Relaxed structures from a DFT study of C on Si's site near the interface of SiO2 on 4H-SiC(1-100)

They can include metastable forms and reference structures, such as a clean host or a free molecule. Learned potentials proposed many of the starting structures, and made any amorphous part.

A periodic cell (C161H8O138Si223), relaxed in HSE06:
530
Lattice="12.3112 10.0772 0 -12.3112 10.0772 0 -0.1149 0.7693 25.09" pbc="T T T"
Si -4.682 5.166 0.196
Si 4.532 5.279 0.19
C -4.542 7.071 0.21
C 7.77 7.073 0.211
C -7.698 7.193 0.166
C 4.613 7.193 0.168
H -9.268 10.029 0.189
H 3.042 10.027 0.189
Si -4.684 15.245 0.2
Si 4.531 15.356 0.186
Si 1.485 5.293 0.334
C 1.496 7.183 0.257
Si 1.484 15.371 0.329
C 1.496 17.261 0.253
Si -1.557 5.145 0.374
C -1.564 7.037 0.383
Si -1.561 15.222 0.373
C -1.564 17.114 0.381
Si 3.032 2.786 1.137
C -3.155 4.541 1.144
Si -9.248 7.762 1.142
Si -6.14 7.77 1.067
Si 3.063 7.762 1.144
Si 6.172 7.77 1.067
Si 3.031 12.863 1.133
C -3.158 14.618 1.148
C -6.232 14.654 1.067
C 6.08 14.654 1.062
Si -0.01 2.648 1.177
Si -3.121 2.696 1.243
C -0.004 4.535 1.195
C 3.04 4.678 1.201
Si -3.093 7.756 1.214
Si -0.026 7.759 1.199
Si 9.219 7.756 1.213
C -9.261 9.63 1.212
C -0.071 9.637 1.212
C 3.049 9.63 1.213
C -6.138 9.654 1.178
C -3.114 9.652 1.2
C 6.174 9.654 1.177
C 9.197 9.652 1.199
Si -0.011 12.725 1.174
Si -6.21 12.769 1.155
Si -3.123 12.774 1.246
Si 6.101 12.768 1.153
C -0.006 14.612 1.189
C 3.039 14.756 1.197
Si -0.025 17.837 1.196
C -0.07 19.715 1.212
C 1.535 2.087 2.045
Si -7.713 10.28 2.036
Si 4.598 10.28 2.034
C -7.756 12.179 2.017
C 1.535 12.164 2.042
C 4.555 12.179 2.014
C -1.563 2.08 2.085
Si -10.805 10.271 2.055
Si -4.642 10.267 2.106
Si -1.583 10.263 2.111
Si 1.505 10.271 2.055
Si 7.67 10.267 2.104
Si 10.729 10.263 2.11
C -4.675 12.163 2.083
C -1.563 12.157 2.085
C 7.638 12.163 2.08
Si -6.197 5.217 2.883
Si -3.127 5.211 2.928
Si 6.113 5.217 2.888
C -6.158 7.116 2.864
C 3.059 7.138 2.931
C 6.154 7.116 2.863
Si -3.13 15.289 2.932
C 3.059 17.215 2.929
Si -0.022 5.2 2.966
Si 3.05 5.252 2.963
C -3.1 7.107 2.962
C -0.021 7.1 2.956
Si -0.024 15.277 2.959
Si 3.05 15.328 2.959
C -3.099 17.184 2.961
C -0.02 17.178 2.954
Si -1.566 2.703 3.843
Si 1.518 2.707 3.827
C -4.664 4.594 3.81
C -1.58 4.59 3.826
C 4.589 4.601 3.819
Si -4.644 7.735 3.822
Si -1.56 7.731 3.847
Si 1.517 7.746 3.834
Si 7.668 7.734 3.82
Si -7.703 7.752 3.791
Si 4.608 7.752 3.791
C -10.806 9.635 3.832
C -7.712 9.641 3.815
C 1.504 9.634 3.832
C 4.599 9.64 3.813
Si -7.737 12.788 3.808
Si -4.658 12.783 3.841
Si -1.565 12.78 3.843
Si 1.517 12.783 3.824
Si 4.574 12.786 3.805
Si 7.655 12.783 3.838
C -4.669 14.671 3.819
C -1.58 14.668 3.823
C 4.59 14.677 3.813
Si -1.559 17.808 3.844
Si 1.518 17.824 3.833
C 1.52 4.596 3.861
C -4.64 9.623 3.859
C -1.571 9.619 3.864
C 7.672 9.623 3.857
C 10.741 9.62 3.863
C 1.516 14.673 3.85
Si -0.027 0.184 4.728
C -0.026 2.081 4.715
Si -9.259 10.263 4.706
Si -6.185 10.266 4.716
Si -3.104 10.258 4.74
Si -0.028 10.261 4.729
Si 3.052 10.26 4.705
Si 6.127 10.263 4.714
Si 9.207 10.259 4.739
C -9.263 12.16 4.709
C -6.198 12.16 4.7
C -3.107 12.155 4.721
C -0.026 12.158 4.715
C 3.048 12.156 4.704
C 6.115 12.156 4.695
C 9.203 12.156 4.721
Si -4.652 5.225 5.592
Si -1.572 5.225 5.603
Si 1.513 5.227 5.636
Si 4.589 5.229 5.595
C -7.711 7.123 5.578
C -4.644 7.118 5.597
C -1.564 7.114 5.617
C 1.512 7.12 5.614
C 4.6 7.124 5.576
C 7.67 7.117 5.594
Si -4.657 15.304 5.603
Si -1.573 15.302 5.599
Si 1.508 15.302 5.623
Si 4.59 15.303 5.589
C -1.562 17.192 5.614
C 1.516 17.198 5.614
Si -0.034 2.707 6.485
C -3.106 4.594 6.485
C -0.041 4.596 6.503
C 3.067 4.598 6.523
Si -6.178 7.747 6.478
Si -3.103 7.742 6.495
Si -0.031 7.742 6.507
Si 3.059 7.74 6.483
Si 6.136 7.744 6.472
C -9.261 9.635 6.484
C -6.182 9.637 6.486
C -3.097 9.63 6.507
C -0.031 9.629 6.501
C 3.047 9.627 6.481
C 6.133 9.629 6.482
C 9.216 9.631 6.505
Si -9.267 12.787 6.478
Si -6.188 12.785 6.466
Si -3.101 12.782 6.491
Si -0.035 12.783 6.486
Si 3.044 12.777 6.474
Si 6.124 12.776 6.462
Si 9.21 12.782 6.493
C -6.206 14.671 6.491
C -3.105 14.671 6.48
C -0.043 14.672 6.5
C 3.055 14.669 6.498
C 6.12 14.665 6.468
Si -3.101 17.82 6.49
Si -0.029 17.818 6.505
Si 3.062 17.82 6.487
C -0.028 19.706 6.499
C 4.589 12.142 7.329
C -7.724 12.179 7.34
C -4.645 12.155 7.346
C -1.56 2.087 7.394
C 1.497 2.079 7.354
Si 4.59 10.242 7.359
Si -10.804 10.262 7.374
Si -7.722 10.271 7.362
Si -4.639 10.263 7.369
Si -1.56 10.266 7.397
Si 1.506 10.261 7.374
Si 7.673 10.263 7.368
Si 10.753 10.265 7.395
C -1.562 12.165 7.397
C 1.496 12.154 7.356
C 7.665 12.155 7.35
C -6.167 7.114 8.245
C 6.151 7.117 8.235
Si 6.123 15.298 8.235
Si -3.102 5.226 8.264
Si -0.05 5.226 8.283
Si 3.062 5.231 8.318
C -3.1 7.119 8.27
C -0.039 7.118 8.291
C 3.055 7.117 8.264
Si -6.2 15.311 8.267
Si -3.102 15.305 8.254
Si -0.053 15.301 8.283
Si 3.053 15.295 8.283
C -3.098 17.198 8.263
C -0.037 17.193 8.287
C 3.062 17.191 8.271
Si 1.488 2.696 9.119
C -4.654 4.59 9.095
C 1.491 4.585 9.14
Si -7.69 7.728 9.141
Si -4.636 7.747 9.15
Si 1.513 7.745 9.148
Si 4.623 7.677 9.144
Si 7.678 7.751 9.139
C -7.717 9.611 9.117
C -4.629 9.633 9.139
C 4.596 9.578 9.127
C 7.684 9.632 9.136
Si -7.72 12.813 9.099
Si -4.649 12.785 9.108
Si 1.485 12.768 9.123
Si 4.593 12.773 9.076
Si 7.663 12.778 9.118
C -4.654 14.668 9.067
C 1.486 14.66 9.146
Si -1.557 2.712 9.181
C -1.582 4.604 9.21
Si -1.582 7.749 9.186
C -10.809 9.628 9.151
C -1.557 9.639 9.175
C 1.499 9.628 9.151
C 10.759 9.636 9.171
Si -1.564 12.791 9.185
C -1.59 14.682 9.21
C 4.608 14.664 9.165
Si -1.58 17.824 9.18
Si 1.513 17.817 9.151
C 4.608 4.663 9.329
C -9.257 12.12 9.896
C -6.205 12.14 9.926
C 3.052 12.11 9.902
C 6.108 12.13 9.949
Si -9.249 10.226 10
Si 3.064 10.211 9.999
Si 6.126 10.242 9.984
Si -6.185 10.263 9.977
Si -3.097 10.281 10.042
Si 9.218 10.272 10.037
C -3.123 12.164 10.018
C 9.199 12.154 10.011
C -0.011 2.096 10.097
Si -0.024 10.268 10.081
C -0.018 12.172 10.102
Si -0.022 20.347 10.079
Si -4.655 5.231 10.84
Si -4.721 15.319 10.792
Si 1.544 5.244 10.889
C 4.623 5.219 10.909
C 4.663 6.897 10.903
C -7.645 7.109 10.926
C -4.629 7.132 10.933
C 1.523 7.126 10.921
C 7.683 7.13 10.912
Si 1.471 15.307 10.912
C 1.516 17.198 10.926
Si -1.577 5.257 11.014
C -1.601 7.152 10.995
Si -1.626 15.337 11.016
Si 4.648 15.29 10.974
C -1.601 17.229 10.986
C 3.234 4.668 11.614
Si -9.232 12.818 11.569
Si -6.284 12.784 11.65
Si 3.034 12.764 11.597
Si 3.138 7.648 11.741
C 6.122 9.626 11.739
C -6.175 9.681 11.741
Si 6.067 12.741 11.696
C -6.28 14.685 11.686
C 3.027 14.654 11.729
C -3.18 4.559 11.78
Si 6.161 7.73 11.807
Si -6.135 7.808 11.822
Si -0.025 7.758 11.803
C 3.091 9.532 11.767
C -9.236 9.564 11.778
C -3.1 9.712 11.831
C 9.222 9.693 11.824
Si -3.128 12.784 11.79
Si 9.214 12.755 11.782
C 6.211 14.615 11.841
C -3.262 14.658 11.755
Si -0.03 17.84 11.803
Si 3.108 17.767 11.766
Si 0.002 2.758 11.906
C -0.001 4.648 11.899
Si -3.142 7.83 11.869
C -0.02 9.622 11.877
Si -0.02 12.823 11.916
C -0.066 14.721 11.921
Si -3.139 17.894 11.858
C -0.014 19.708 11.878
C 1.646 2.091 12.618
Si -7.719 10.281 12.624
Si 4.593 10.256 12.631
Si 7.638 10.308 12.644
Si -4.682 10.365 12.65
C 1.615 12.11 12.638
C -7.794 12.163 12.558
C -4.757 12.247 12.594
C 4.515 12.152 12.573
C 7.602 12.181 12.615
C -1.563 2.091 12.699
Si -10.729 10.243 12.666
Si 1.58 10.198 12.671
C -1.593 12.174 12.703
Si -1.555 10.3 12.781
Si 10.763 10.295 12.781
O -3.614 4.934 13.132
O -3.761 15.076 13.073
O 3.342 6.947 13.223
O 3.273 16.989 13.215
O -0.046 7.092 13.3
O -0.075 17.176 13.301
Si 3.095 5.346 13.366
O 6.399 7.469 13.438
Si -5.314 14.596 13.433
Si 2.979 15.399 13.432
O -5.929 7.523 13.453
O -3.347 7.584 13.499
Si 7.156 14.509 13.501
O -3.329 17.648 13.49
Si 0.142 5.497 13.582
Si 0.071 15.581 13.606
H -1.635 2.48 13.723
H -1.646 12.559 13.73
O -5.115 12.985 13.801
O 2.141 2.531 13.915
O 2.124 12.582 13.919
O 7.314 12.895 13.853
H -7.679 9.839 14.033
H 4.629 9.813 14.039
O 1.649 5.224 14.068
Si -8.53 12.845 14.096
Si 3.762 12.842 14.106
O 1.747 9.704 14.203
O 7.593 9.712 14.161
O -10.574 9.753 14.204
O -4.711 9.756 14.165
O 1.553 15.311 14.173
O 4.047 4.388 14.273
Si -4.66 8.129 14.32
Si 7.66 8.087 14.312
O 3.991 14.468 14.303
O -1.487 9.843 14.355
O 10.815 9.841 14.357
O -5.689 5.108 14.829
O -0.834 5.075 14.796
O -5.755 15.238 14.811
O -0.929 15.175 14.806
O -8.105 12.165 15.47
O 4.2 12.162 15.477
Si 1.772 19.101 15.644
O 2.796 7.74 15.75
Si 1.772 9.003 15.655
O 2.801 17.839 15.726
O 7.66 7.83 15.908
O -4.657 7.855 15.912
O 0.243 8.54 15.947
Si -1.117 9.428 15.881
O 0.247 18.625 15.937
Si -1.122 19.5 15.882
O -1.264 3.101 16.448
Si -0.939 4.683 16.361
O -7.231 6.415 16.442
Si -0.957 14.768 16.372
Si -6.206 15.246 16.355
Si 6.111 15.242 16.356
O 5.081 6.417 16.494
O -1.276 13.184 16.454
O -2.349 8.697 16.596
O -2.347 18.756 16.599
O -10.011 10.11 16.735
O 2.295 10.104 16.736
Si -8.317 7.536 16.814
Si 3.986 7.533 16.843
O -0.786 10.709 16.787
O 11.516 10.702 16.794
Si -8.097 12.918 16.903
Si 4.21 12.92 16.907
O -6.814 13.87 16.945
O 5.495 13.87 16.947
O 2.968 3.851 17.096
O -2.165 5.448 17.063
O -7.673 9.03 17.074
O 4.628 9.029 17.094
O 2.968 13.933 17.101
O 0.473 15.009 17.128
O -2.15 15.535 17.122
O 0.473 4.929 17.15
O -4.867 5.276 17.211
Si -3.798 8.366 17.227
Si 8.508 8.356 17.223
O -4.842 15.326 17.163
Si -0.6 2.038 17.468
Si -0.603 12.12 17.468
O 0.949 2.422 17.718
Si -8.703 10.155 17.702
Si 3.597 10.157 17.71
O 0.944 12.508 17.718
Si 1.551 3.921 17.846
Si 1.546 14.007 17.84
O -8.107 11.648 17.912
O 4.195 11.651 17.917
Si -3.5 5.533 17.976
O -4.525 9.642 17.967
O 7.788 9.64 17.959
Si -3.513 15.606 17.986
O 3.247 7.123 18.23
O 3.264 17.196 18.204
O -3.624 7.14 18.308
O -3.659 17.212 18.314
O -1.265 2.147 18.926
O -1.271 12.222 18.926
O -3.434 4.371 19.124
O -3.469 14.447 19.136
O -9.103 9.607 19.174
O 3.192 9.617 19.184
O 1.829 4.325 19.383
O 1.816 14.416 19.377
Si -8.97 8.029 19.544
Si -4.3 10.21 19.505
Si 8.015 10.211 19.496
Si 3.333 8.042 19.562
O -2.731 9.796 19.646
O 9.583 9.796 19.64
O -4.433 11.869 19.787
O 7.888 11.873 19.772
O -7.499 7.776 20.149
O 4.811 7.794 20.155
Si -3.771 13.339 20.311
Si 8.553 13.342 20.298
O -0.614 8.185 20.374
O -0.612 18.262 20.364
Si -1.032 2.181 20.528
O 2.084 7.651 20.478
O -5.31 9.323 20.469
O 7.006 9.327 20.465
Si -1.037 12.26 20.528
O 2.084 17.716 20.452
Si -1.644 9.394 20.765
Si -1.642 19.469 20.761
Si 1.214 4.35 20.876
Si 1.208 14.431 20.873
O 0.194 3.105 21.014
O 0.412 5.757 21.049
O 0.189 13.185 21.01
O -2.41 2.818 21.078
Si 0.618 7.366 21.081
Si -6.211 8.077 21.071
Si 6.104 8.084 21.073
O -0.792 10.746 21.057
O 11.522 10.743 21.055
O -2.414 12.898 21.078
O 0.407 15.837 21.053
Si 0.621 17.444 21.07
O -5.383 6.691 21.255
O 6.925 6.693 21.255
O -4.538 14.273 21.435
O 7.783 14.278 21.418
O 2.432 4.153 21.96
O -2.63 8.985 21.97
O 9.684 8.98 21.965
O 2.429 14.232 21.955
Si -4.514 5.657 22.166
Si -4.52 15.735 22.171
O -3.076 6.437 22.36
O -3.08 16.512 22.36
O -6.832 8.359 22.529
O 5.486 8.365 22.533
O 0.632 7.897 22.593
O 0.641 17.982 22.58
Si -2.937 7.896 23.086
O -9.373 8.985 23.143
O 2.937 8.979 23.143
Si -2.935 17.971 23.084
Si 2.741 4.512 23.508
Si 2.739 14.59 23.503
Si -7.834 8.938 23.629
Si 4.476 8.938 23.63
O -4.992 5.47 23.719
Si 1.408 8.794 23.666
O -11.548 10.304 23.706
O 0.763 10.301 23.707
O -4.998 15.552 23.724
Si 1.409 18.875 23.662
O 4.09 5.422 23.772
O -7.337 10.498 23.76
O 4.97 10.499 23.762
O 4.089 15.499 23.768
O 1.458 5.422 23.927
O -4.309 8.24 23.929
O 8.006 8.24 23.929
O -1.817 10.949 23.919
O 10.495 10.948 23.918
O -4.66 10.979 23.885
O 7.65 10.979 23.884
O 1.457 15.501 23.922
H -1.618 5.5 24.053
O -1.665 8.114 24.07
H -1.629 15.575 24.052
O -1.661 18.188 24.066
Si -0.328 1.038 24.587
O 2.86 3.267 24.582
Si -0.328 11.114 24.587
Si -6.134 11.197 24.577
Si 6.176 11.196 24.576
Si -3.239 11.286 24.627
Si 9.072 11.285 24.625
O 2.858 13.345 24.578
O -0.09 2.654 24.789
O -0.09 12.73 24.787
O -6.348 12.803 24.768
O 5.964 12.803 24.766
O -3.229 12.905 24.836
O 9.083 12.904 24.834
